Relaxed crystal structures

BiMnSe2Cl (C2/m), relaxed in r2SCAN+rVV10:
{"group": "C2/m", "cell": {"a": 12.858, "b": 3.967, "c": 9.717, "beta": 92.51}, "sites": [["Bi", "4i", 0.2754, 0, 0.2944], ["Mn", "2a", 0, 0, 0], ["Mn", "2c", 0, 0, 0.5], ["Se", "4i", 0.0762, 0, 0.7532], ["Se", "4i", 0.365, 0, 0.5549], ["Cl", "4i", 0.3763, 0, 0.9311]]}

BiMnO3 (C2/c), relaxed in r2SCAN+rVV10:
{"group": "C2/c", "cell": {"a": 9.538, "b": 5.496, "c": 9.643, "beta": 108.07}, "sites": [["Bi", "8f", 0.133, 0.2145, 0.1264], ["Mn", "4e", 0, 0.2411, 0.75], ["Mn", "4d", 0.25, 0.25, 0.5], ["O", "8f", 0.0902, 0.1919, 0.5833], ["O", "8f", 0.1586, 0.5357, 0.3812], ["O", "8f", 0.3503, 0.5378, 0.1582]]}

Bi2MnSe4 (R-3m), relaxed in r2SCAN+rVV10:
{"group": "R-3m", "cell": {"a": 4.057, "c": 38.895}, "sites": [["Mn", "3a", 0, 0, 0], ["Bi", "6c", 0, 0, 0.4222], ["Se", "6c", 0, 0, 0.1295], ["Se", "6c", 0, 0, 0.2967]]}

Tl2Bi2MnSe5 (R-3m), relaxed in r2SCAN+rVV10:
{"group": "R-3m", "cell": {"a": 4.115, "c": 56.906}, "sites": [["Mn", "3a", 0, 0, 0], ["Bi", "6c", 0, 0, 0.393], ["Tl", "6c", 0, 0, 0.1983], ["Se", "6c", 0, 0, 0.3087], ["Se", "6c", 0, 0, 0.0872], ["Se", "3b", 0, 0, 0.5]]}

BiMnO2F2 (C2/c), relaxed in r2SCAN+rVV10:
{"group": "C2/c", "cell": {"a": 11.652, "b": 5.059, "c": 5.6, "beta": 107.58}, "sites": [["Bi", "4e", 0, 0.2889, 0.25], ["Mn", "4c", 0.25, 0.25, 0], ["O", "8f", 0.1025, 0.4039, 0.9756], ["F", "8f", 0.1838, 0.0689, 0.6837]]}

Bi2MnO3F3 (P21), relaxed in r2SCAN+rVV10:
{"group": "P2_1", "cell": {"a": 5.412, "b": 5.475, "c": 8.48, "beta": 107.64}, "sites": [["Bi", "2a", 0.059, 0, 0.1532], ["Bi", "2a", 0.4228, 0.9517, 0.8394], ["Mn", "2a", 0.2538, 0.5134, 0.514], ["O", "2a", 0.2399, 0.7522, 0.0001], ["O", "2a", 0.2462, 0.2485, 0.0003], ["O", "2a", 0.3358, 0.571, 0.7305], ["F", "2a", 0.0706, 0.1806, 0.5354], ["F", "2a", 0.1569, 0.4555, 0.2784], ["F", "2a", 0.4337, 0.8324, 0.4641]]}

Bi2MnO3F3 (P-1), relaxed in r2SCAN+rVV10:
{"group": "P-1", "cell": {"a": 5.419, "b": 5.458, "c": 8.705, "alpha": 87.86, "beta": 109.94, "gamma": 90.33}, "sites": [["Mn", "1a", 0, 0, 0], ["Mn", "1e", 0.5, 0.5, 0], ["Bi", "2i", 0.161, 0.5567, 0.337], ["Bi", "2i", 0.6569, 0.0029, 0.35], ["O", "2i", 0.4954, 0.2517, 0.4961], ["O", "2i", -0.0038, 0.2472, 0.5063], ["O", "2i", 0.1674, 0.9289, 0.2197], ["F", "2i", 0.6095, 0.5448, 0.2292], ["F", "2i", 0.2179, 0.3159, 0.015], ["F", "2i", 0.7351, 0.1868, 0.0514]]}

Bi2MnO3F3 (Pc), relaxed in r2SCAN+rVV10:
{"group": "Pc", "cell": {"a": 8.621, "b": 5.43, "c": 5.431, "beta": 109.77}, "sites": [["Mn", "2a", 0.015, 0.7425, 0.007], ["Bi", "2a", 0.3326, 0.7267, 0.6046], ["Bi", "2a", 0.6473, 0.7638, 0.3025], ["O", "2a", 0.5033, -0.0052, 0.48], ["O", "2a", 0.506, 0.4966, 0.4824], ["O", "2a", 0.2318, 0.6811, 0.1422], ["F", "2a", 0.7814, 0.7969, 0.8754], ["F", "2a", 0.0386, 0.0448, 0.2013], ["F", "2a", 0.9692, 0.4407, 0.8162]]}

Bi2MnO3F3 (Cc), relaxed in r2SCAN+rVV10:
{"group": "Cc", "cell": {"a": 16.214, "b": 5.415, "c": 5.43, "beta": 91.5}, "sites": [["Mn", "4a", 0.0075, 0.7431, 0], ["Bi", "4a", 0.1668, 0.7299, 0.4379], ["Bi", "4a", 0.3248, 0.7564, 0.9804], ["O", "4a", 0.2542, 0.9917, 0.2316], ["O", "4a", 0.2523, 0.4941, 0.2299], ["O", "4a", 0.1161, 0.6823, 0.0273], ["F", "4a", 0.8905, 0.7912, 0.9855], ["F", "4a", 0.019, 0.0468, 0.1815], ["F", "4a", 0.9849, 0.4394, 0.8325]]}

BiMnVO5 (P-1), relaxed in r2SCAN+rVV10:
{"group": "P-1", "cell": {"a": 6.854, "b": 6.922, "c": 5.3, "alpha": 108.56, "beta": 95.79, "gamma": 109.87}, "sites": [["Bi", "2i", 0.258, 0.0269, 0.5892], ["Mn", "2i", 0.1371, 0.2767, 0.1754], ["V", "2i", 0.3194, 0.6166, 0.845], ["O", "2i", -0.0004, -0.0534, 0.2326], ["O", "2i", 0.4142, 0.2055, 0.0701], ["O", "2i", 0.8464, 0.2747, 0.2761], ["O", "2i", 0.285, 0.369, 0.5904], ["O", "2i", 0.2583, 0.5789, 1.1305]]}

BiMnO(AsO4) (P-1), relaxed in r2SCAN+rVV10:
{"group": "P-1", "cell": {"a": 6.864, "b": 6.865, "c": 5.325, "alpha": 109.6, "beta": 95.77, "gamma": 109.37}, "sites": [["Bi", "2i", 0.2563, 0.0209, 0.5789], ["Mn", "2i", 0.1358, 0.2847, 0.1745], ["As", "2i", 0.323, 0.6213, 0.8501], ["O", "2i", 0.9962, 0.9506, 0.2339], ["O", "2i", 0.4172, 0.203, 0.0716], ["O", "2i", 0.8401, 0.2781, 0.2803], ["O", "2i", 0.2857, 0.3742, 0.5955], ["O", "2i", 0.2603, 0.5965, 0.1385]]}
